Relaxed crystal structures

La2MgGeO6 (R-3), relaxed in HSE06:
{"group": "R-3", "cell": {"a": 5.517, "c": 13.296}, "sites": [["La", "6c", 0, 0, 0.2509], ["Mg", "3a", 0, 0, 0], ["Ge", "3b", 0, 0, 0.5], ["O", "18f", 0.0158, 0.4465, 0.2477]]}

La3AlO6 (Cmc21), relaxed in HSE06:
{"group": "Cmc2_1", "cell": {"a": 9.357, "b": 11.771, "c": 5.619}, "sites": [["La", "4a", 0, 0.1055, 0], ["La", "8b", 0.1932, 0.3923, 0.0369], ["Al", "4a", 0, 0.3067, 0.5787], ["O", "4a", 0, 0.2884, 0.2654], ["O", "4a", 0, 0.4478, 0.6929], ["O", "8b", 0.1469, 0.2412, 0.7282], ["O", "8b", 0.1591, 0.0108, 0.2721]]}

LaSc3Te6 (P21/m), relaxed in HSE06:
{"group": "P2_1/m", "cell": {"a": 12.11, "b": 4.265, "c": 12.366, "beta": 109.41}, "sites": [["La", "2e", 0.0522, 0.25, 0.2024], ["Sc", "2e", 0.1577, 0.25, 0.5868], ["Sc", "2e", 0.4429, 0.25, 0.3381], ["Sc", "2e", 0.6809, 0.25, 0.0008], ["Te", "2e", 0.1249, 0.25, 0.9681], ["Te", "2e", 0.3899, 0.25, 0.5575], ["Te", "2e", 0.4787, 0.25, 0.1147], ["Te", "2e", 0.7272, 0.25, 0.772], ["Te", "2e", 0.7979, 0.25, 0.2517], ["Te", "2e", 0.917, 0.25, 0.5864]]}

LaSc3Te6 (C2), relaxed in HSE06:
{"group": "C2", "cell": {"a": 7.342, "b": 13.164, "c": 7.312, "beta": 109.51}, "sites": [["La", "2a", 0, 0.1667, 0], ["Sc", "2a", 0, 0.8487, 0], ["Sc", "2b", 0, 0.344, 0.5], ["Sc", "2b", 0, 0.6726, 0.5], ["Te", "4c", 0.2704, 1.0001, 0.2571], ["Te", "4c", 0.2676, 0.3349, 0.2655], ["Te", "4c", 0.2367, 0.6934, 0.2574]]}

Sc2Te3 (Immm), relaxed in HSE06:
{"group": "Immm", "cell": {"a": 4.093, "b": 5.837, "c": 12.789}, "sites": [["Sc", "4i", 0, 0, 0.1618], ["Te", "2b", 0, 0.5, 0.5], ["Te", "4j", 0.5, 0, 0.3224]]}

La3Mg2TaO9 (P21/c), relaxed in HSE06:
{"group": "P2_1/c", "cell": {"a": 7.965, "b": 5.7, "c": 18.54, "beta": 115.38}, "sites": [["La", "4e", 0.0801, 0.036, 0.84], ["La", "4e", 0.2337, 0.551, 0.0037], ["La", "4e", 0.39, 0.0461, 0.1546], ["Mg", "2a", 0, 0, 0], ["Mg", "2b", 0.5, 0, 0], ["Mg", "4e", 0.1693, 0.5057, 0.1698], ["Ta", "4e", 0.3343, 0.4996, 0.8324], ["O", "4e", 0.1142, 0.2006, 0.5713], ["O", "4e", 0.1216, 0.0256, 0.3617], ["O", "4e", 0.1377, 0.7027, 0.6009], ["O", "4e", 0.1943, 0.2015, 0.238], ["O", "4e", 0.216, 0.7179, 0.2685], ["O", "4e", 0.2285, 0.5327, 0.4749], ["O", "4e", 0.4434, 0.2153, 0.8984], ["O", "4e", 0.4589, 0.021, 0.6995], ["O", "4e", 0.4785, 0.6983, 0.9261]]}

La3Mg2TaO9 (P21/c), relaxed in HSE06:
{"group": "P2_1/c", "cell": {"a": 13.75, "b": 5.708, "c": 9.701, "beta": 90.26}, "sites": [["Ta", "2a", 0, 0, 0], ["Ta", "2b", 0.5, 0, 0], ["Mg", "4e", 0.3338, -0.0064, 0.3316], ["Mg", "4e", 0.1659, 0.0057, 0.6657], ["La", "4e", 0.2472, 0.0563, 0.9896], ["La", "4e", 0.5961, 0.0344, 0.3332], ["La", "4e", 0.8978, 0.0444, 0.6673], ["O", "4e", 0.2762, 0.4729, 0.0235], ["O", "4e", 0.6092, 0.4727, 0.3682], ["O", "4e", 0.9521, 0.4742, 0.6922], ["O", "4e", 0.0829, 0.2805, 0.0306], ["O", "4e", 0.4194, 0.3016, 0.3771], ["O", "4e", 0.7497, 0.3015, 0.7065], ["O", "4e", 0.2223, 0.295, 0.762], ["O", "4e", 0.5479, 0.2844, 0.0974], ["O", "4e", 0.8903, 0.2997, 0.4379]]}

La2MgGeO6 (P21/c), relaxed in HSE06:
{"group": "P2_1/n", "cell": {"a": 5.503, "b": 5.487, "c": 7.761, "beta": 90.23}, "sites": [["Ge", "2a", 0, 0, 0], ["Mg", "2d", 0, 0, 0.5], ["La", "4e", 0.4942, 0.0223, 0.2503], ["O", "4e", 0.5697, 0.4898, 0.2608], ["O", "4e", 0.2148, 0.2652, 0.0378], ["O", "4e", 0.2377, 0.2833, 0.4631]]}

La2MgGeO6 (P21/c), relaxed in PBEsol:
{"group": "P2_1/n", "cell": {"a": 5.501, "b": 5.477, "c": 7.749, "beta": 90.25}, "sites": [["Ge", "2a", 0, 0, 0], ["Mg", "2d", 0, 0, 0.5], ["La", "4e", 0.4941, 0.0221, 0.2503], ["O", "4e", 0.5712, 0.49, 0.2597], ["O", "4e", 0.2156, 0.2665, 0.0387], ["O", "4e", 0.2367, 0.2824, 0.4621]]}
